Relaxed point defects in BeTe (P63mc)

Each is one defect in a periodic cell, named by the atoms that it adds and removes. Nearby atoms may have rearranged, and its site needn't be the most stable one. Unless it was free, the lattice is the bulk crystal's, which may come from another functional.

One interstitial H atom (Be24HTe24, charge +1), loosely relaxed in r2SCAN:
49
Lattice="7.9734 0 -6.5813 -3.9867 6.9052 -6.5813 3.9867 6.9052 6.5813" pbc="T T T"
H 5.475 9.042 -10.557
Be 3.993 4.611 -9.868
Be 1.955 7.983 -9.825
Te 3.976 4.613 -7.423
Te 1.978 8.055 -7.408
Te 5.976 8.075 -7.4
Be 1.982 5.748 -6.587
Be 5.956 5.764 -6.595
Be 3.957 9.235 -6.606
Te 7.747 2.484 -4.241
Te -1.989 5.745 -4.154
Te 4.025 2.333 -4.138
Te 2.005 5.759 -4.137
Te 5.951 5.823 -4.139
Te 0.071 9.236 -4.143
Te 3.993 9.238 -4.147
Te 7.99 9.231 -4.138
Te 5.992 12.653 -4.143
Be 2.011 1.172 -3.296
Be 0.02 4.608 -3.32
Be 3.998 4.63 -3.288
Be 7.943 4.754 -3.279
Be 2.057 8.04 -3.281
Be 5.993 8.109 -3.292
Be 3.987 11.531 -3.298
Be -1.683 7.888 -3.175
Te -0.021 4.647 -0.875
Te 9.933 8.057 -0.872
Te 1.971 1.172 -0.832
Te 3.978 4.616 -0.838
Te 7.951 4.629 -0.843
Te 1.991 8.065 -0.839
Te 5.965 8.077 -0.842
Te -0.011 11.523 -0.843
Te 3.976 11.521 -0.847
Be -0.053 2.339 -0.14
Be 3.969 2.316 -0.029
Be 1.981 5.762 -0.021
Be 5.959 5.78 -0.005
Be 9.958 5.764 -0.019
Be 0.008 9.227 -0.006
Be 3.978 9.221 -0.012
Be 7.959 9.216 -0.022
Be 1.984 12.672 -0.033
Te 1.999 5.77 2.436
Te 4.01 9.219 2.442
Te 5.988 5.785 2.451
Be 3.998 4.645 3.295
Be 2.007 8.076 3.26

One interstitial H atom (Be24HTe24, charge -1), loosely relaxed in r2SCAN:
49
Lattice="7.9734 0 -6.5813 -3.9867 6.9052 -6.5813 3.9867 6.9052 6.5813" pbc="T T T"
H 4.135 7.002 -12.359
Be 4.031 4.651 -9.844
Be 2.051 8.06 -9.848
Be 6.028 8.087 -9.789
Te 4.026 4.624 -7.402
Te 2.032 8.035 -7.397
Te 6.023 8.095 -7.36
Be 4.022 2.324 -6.587
Be 1.986 5.705 -6.597
Be 6.05 5.769 -6.614
Be 0.078 9.25 -6.568
Be 4.004 9.196 -6.571
Be 8.051 1.427 -6.299
Be -2.727 6.275 -6.283
Te 4.053 2.326 -4.132
Te 8.033 2.322 -4.056
Te -1.947 5.803 -4.054
Te 2.043 5.78 -4.128
Te 6.03 5.79 -4.139
Te 0.041 9.233 -4.117
Te 4.035 9.226 -4.119
Te 8.031 9.25 -4.114
Te 6.001 12.665 -4.131
Be 2.041 1.177 -3.35
Be 0.062 4.65 -3.254
Be 4.038 4.637 -3.297
Be 8.012 4.643 -3.311
Be 2.043 8.08 -3.288
Be 6.037 8.082 -3.291
Be 4.052 11.512 -3.226
Te 2.138 1.234 -0.926
Te 7.923 4.572 -0.852
Te 9.931 8.001 -0.869
Te -0.061 11.508 -0.857
Te 0.012 4.608 -0.837
Te 4.002 4.641 -0.84
Te 2.041 8.083 -0.839
Te 6.024 8.061 -0.838
Te 3.999 11.51 -0.822
Be 9.881 5.702 -0.033
Be 1.956 5.767 -0.045
Be 5.982 5.769 -0.001
Be 0.056 9.229 0.014
Be 4.042 9.252 -0.031
Te 2.031 5.781 2.43
Te 4.038 9.247 2.44
Te 6.029 5.766 2.454
Be 4.025 4.64 3.278
Be 2.057 8.078 3.266

One interstitial H atom (Be24HTe24, atomic moments summing to 0.6 μB), loosely relaxed in r2SCAN:
49
Lattice="7.9734 0 -6.5813 -3.9867 6.9052 -6.5813 3.9867 6.9052 6.5813" pbc="T T T"
H 5.228 8.586 -10.276
Be 4.02 4.643 -9.872
Te 3.995 4.626 -7.419
Te 1.993 8.075 -7.444
Te 6.027 8.064 -7.398
Be 7.902 2.356 -6.669
Be -1.989 5.769 -6.593
Be 1.997 5.773 -6.604
Be 5.987 5.777 -6.579
Be 4.001 9.223 -6.638
Te 7.592 2.547 -4.292
Te 4.035 9.263 -4.167
Te 3.906 2.328 -4.133
Te -1.941 5.727 -4.145
Te 2.02 5.789 -4.148
Te 5.952 5.852 -4.129
Te 0.116 9.239 -4.142
Te 7.997 9.25 -4.137
Te 6.009 12.705 -4.148
Be 1.958 1.165 -3.269
Be 5.887 1.177 -3.306
Be 0.04 4.601 -3.334
Be 3.995 4.634 -3.3
Be 7.935 4.716 -3.308
Be 2.081 8.094 -3.31
Be 5.996 8.135 -3.308
Be 4.015 11.553 -3.319
Be -1.633 7.906 -3.194
Te -0.001 4.649 -0.889
Te 7.966 4.624 -0.862
Te 5.966 8.082 -0.854
Te 9.932 8.063 -0.884
Te 3.992 11.53 -0.86
Te 1.962 1.177 -0.801
Te 3.991 4.613 -0.842
Te 2.012 8.07 -0.849
Te 0 11.529 -0.843
Be 3.989 2.309 -0.009
Be 1.997 5.763 -0.021
Be 5.976 5.778 -0.012
Be 9.961 5.771 -0.024
Be 0.023 9.227 -0.001
Be 3.985 9.227 -0.011
Be 7.951 9.221 -0.016
Te 2.002 5.758 2.434
Te 5.991 5.787 2.449
Te 3.987 9.208 2.443
Be 4.011 4.622 3.286
Be 1.992 8.068 3.254
